Relaxed surfaces of Ba4ZnO (Cmcm)

Miller indices refer to the conventional cell with roughly a = 10.6 Å, b = 9.5 Å, c = 10.9 Å. A slab's termination, or an adsorbate's site, needn't be the most stable one. Unless it was free, the lattice is the bulk crystal's, which may come from another functional.

A (100) slab (16 Ba, 4 O and 4 Zn atoms, net moment 0.9 μB), relaxed in r2SCAN:
24
Lattice="9.3614 0 0 0 10.9948 0 0 0 25.0092" pbc="T T F"
Ba 0.446 2.749 7.892
Ba 8.916 8.246 7.892
O 8.169 2.749 9.686
O 1.192 8.246 9.686
Ba 6.686 0.695 9.807
Ba 6.686 4.803 9.807
Ba 2.675 6.192 9.807
Ba 2.675 10.3 9.807
Zn 3.479 2.749 10.072
Zn 5.882 8.246 10.072
Ba 0.264 2.749 11.8
Ba 9.098 8.246 11.8
Ba 4.926 2.749 13.207
Ba 4.435 8.246 13.207
Zn 8.128 2.749 14.926
Zn 1.233 8.246 14.926
Ba 2.008 0.691 15.214
Ba 2.008 4.806 15.214
Ba 7.353 6.188 15.214
Ba 7.353 10.304 15.214
O 3.467 2.749 15.313
O 5.894 8.246 15.313
Ba 5.121 2.749 17.11
Ba 4.24 8.246 17.11

A (110) slab (32 Ba, 8 O and 8 Zn atoms), relaxed in r2SCAN with the first 24 atoms held:
48
Lattice="10.9948 0 0 0 14.0778 0 0 0 27.7556" pbc="T T F"
Zn 2.749 6.978 11.228
Zn 2.749 14.017 11.228
Ba 6.087 0.54 11.903
Ba 10.406 0.54 11.903
Ba 6.087 7.579 11.903
Ba 10.406 7.579 11.903
Ba 2.749 3.65 12.424
Ba 2.749 10.689 12.424
Ba 8.246 3.899 12.704
Ba 8.246 10.938 12.704
O 8.246 1.396 12.864
O 8.246 8.435 12.864
O 2.749 3.201 14.892
O 2.749 10.24 14.892
Ba 2.749 0.698 15.052
Ba 2.749 7.737 15.052
Ba 8.246 0.947 15.332
Ba 8.246 7.986 15.332
Ba 0.589 4.057 15.853
Ba 4.908 4.057 15.853
Ba 0.589 11.096 15.853
Ba 4.908 11.096 15.853
Zn 8.246 4.658 16.528
Zn 8.246 11.697 16.528
Ba 8.246 1.664 8.218
Ba 8.246 8.703 8.218
Ba 2.749 1.566 8.351
Ba 2.749 8.605 8.351
Ba 0.603 4.831 9.136
Ba 4.895 4.831 9.136
Ba 0.603 11.869 9.136
Ba 4.895 11.869 9.136
O 2.749 3.668 9.371
O 2.749 10.707 9.371
Zn 8.246 5.513 9.749
Zn 8.246 12.552 9.749
Zn 2.749 6.123 18.007
Zn 2.749 13.162 18.007
O 8.246 0.93 18.385
O 8.246 7.968 18.385
Ba 6.1 6.806 18.619
Ba 10.392 6.806 18.619
Ba 6.1 13.845 18.619
Ba 10.392 13.845 18.619
Ba 8.246 3.031 19.405
Ba 8.246 10.07 19.405
Ba 2.749 2.933 19.537
Ba 2.749 9.972 19.537

A (010) slab (32 Ba, 8 O and 8 Zn atoms, net moment 2.1 μB), relaxed in r2SCAN with the first 28 atoms held:
48
Lattice="10.5142 0 0 0 10.9948 0 0 0 34.8969" pbc="T T F"
Ba 1.976 2.749 12.581
Ba 8.538 2.749 12.581
Ba 1.976 8.246 12.955
Ba 8.538 8.246 12.955
Zn 5.257 2.749 13.9
O 0 2.749 14.125
Ba 5.257 6.087 14.804
Ba 5.257 10.406 14.804
Ba 0 0.589 15.412
Ba 0 4.908 15.412
O 5.257 8.246 16.091
Zn 0 8.246 16.316
Ba 3.281 2.749 17.261
Ba 7.233 2.749 17.261
Ba 3.281 8.246 17.636
Ba 7.233 8.246 17.636
Zn 0 2.749 18.581
O 5.257 2.749 18.806
Ba 0 6.087 19.484
Ba 0 10.406 19.484
Ba 5.257 0.589 20.093
Ba 5.257 4.908 20.093
O 0 8.246 20.772
Zn 5.257 8.246 20.997
Ba 1.976 2.749 21.942
Ba 8.538 2.749 21.942
Ba 1.976 8.246 22.316
Ba 8.538 8.246 22.316
Ba 3.12 2.749 8.002
Ba 7.394 2.749 8.002
O 5.257 2.749 9.261
Zn 0 2.749 9.74
Ba 0 6.142 9.977
Ba 0 10.35 9.977
Ba 5.257 0.508 10.685
Ba 5.257 4.989 10.685
O 0 8.246 11.296
Zn 5.257 8.246 12.051
Zn 5.257 2.749 22.845
O 0 2.749 23.601
Ba 5.257 6.005 24.212
Ba 5.257 10.487 24.212
Ba 0 0.644 24.92
Ba 0 4.853 24.92
Zn 0 8.246 25.157
O 5.257 8.246 25.636
Ba 3.12 8.246 26.895
Ba 7.394 8.246 26.895

A (310) slab (64 Ba, 16 O and 16 Zn atoms), relaxed in r2SCAN with the first 44 atoms held:
96
Lattice="10.9948 0 0 0 29.9877 0 0 0 27.9771" pbc="T T F"
Ba 0.589 0.634 11.634
Ba 4.908 0.634 11.634
Ba 0.589 15.627 11.634
Ba 4.908 15.627 11.634
Zn 8.246 1.48 11.95
Zn 8.246 16.474 11.95
Ba 2.749 7.441 12.072
Ba 2.749 22.435 12.072
Ba 8.246 7.792 12.204
Ba 8.246 22.786 12.204
Ba 2.749 12.283 12.491
Ba 2.749 27.276 12.491
Ba 8.246 12.633 12.622
Ba 8.246 27.627 12.622
Zn 2.749 3.601 12.744
Zn 2.749 18.595 12.744
Ba 6.087 4.447 13.061
Ba 10.406 4.447 13.061
Ba 6.087 19.441 13.061
Ba 10.406 19.441 13.061
O 8.246 5.652 13.513
O 8.246 20.646 13.513
O 2.749 8.195 14.465
O 2.749 23.189 14.465
Ba 0.589 9.401 14.916
Ba 4.908 9.401 14.916
Ba 0.589 24.394 14.916
Ba 4.908 24.394 14.916
Zn 8.246 10.247 15.233
Zn 8.246 25.241 15.233
Ba 2.749 1.215 15.355
Ba 2.749 16.209 15.355
Ba 8.246 1.565 15.486
Ba 8.246 16.559 15.486
Ba 2.749 6.056 15.774
Ba 2.749 21.05 15.774
Ba 8.246 6.406 15.905
Ba 8.246 21.4 15.905
Zn 2.749 12.368 16.027
Zn 2.749 27.362 16.027
Ba 6.087 13.214 16.344
Ba 10.406 13.214 16.344
Ba 6.087 28.208 16.344
Ba 10.406 28.208 16.344
Ba 0.695 7.206 8.418
Ba 4.802 7.206 8.418
Ba 0.695 22.2 8.418
Ba 4.802 22.2 8.418
Ba 2.749 13.656 8.747
Ba 2.749 28.65 8.747
Zn 8.246 7.833 8.96
Ba 8.246 14.312 8.961
Zn 8.246 22.827 8.96
Ba 8.246 29.305 8.961
O 2.749 6.154 9.107
O 2.749 21.148 9.107
Ba 8.246 4.06 9.325
Ba 8.246 19.054 9.325
Ba 2.749 3.793 9.396
Ba 2.749 18.787 9.396
Zn 2.749 10.072 9.69
Ba 6.179 10.791 9.705
Ba 10.313 10.791 9.705
Zn 2.749 25.066 9.69
Ba 6.179 25.785 9.705
Ba 10.313 25.785 9.705
O 8.246 12.172 10.144
O 8.246 27.166 10.144
O 2.749 14.373 11.066
O 2.749 29.367 11.066
O 8.246 14.468 16.912
O 8.246 29.462 16.912
O 2.749 1.676 17.833
O 2.749 16.67 17.833
Ba 0.681 3.057 18.272
Ba 4.816 3.057 18.272
Zn 8.246 3.776 18.287
Ba 0.681 18.051 18.272
Ba 4.816 18.051 18.272
Zn 8.246 18.77 18.287
Ba 8.246 10.055 18.581
Ba 8.246 25.049 18.581
Ba 2.749 9.788 18.652
Ba 2.749 24.781 18.652
O 8.246 7.693 18.87
O 8.246 22.687 18.87
Zn 2.749 6.015 19.017
Ba 2.749 14.53 19.016
Zn 2.749 21.009 19.017
Ba 2.749 29.524 19.016
Ba 8.246 0.192 19.231
Ba 8.246 15.186 19.231
Ba 6.192 6.642 19.559
Ba 10.3 6.642 19.559
Ba 6.192 21.636 19.559
Ba 10.3 21.636 19.559
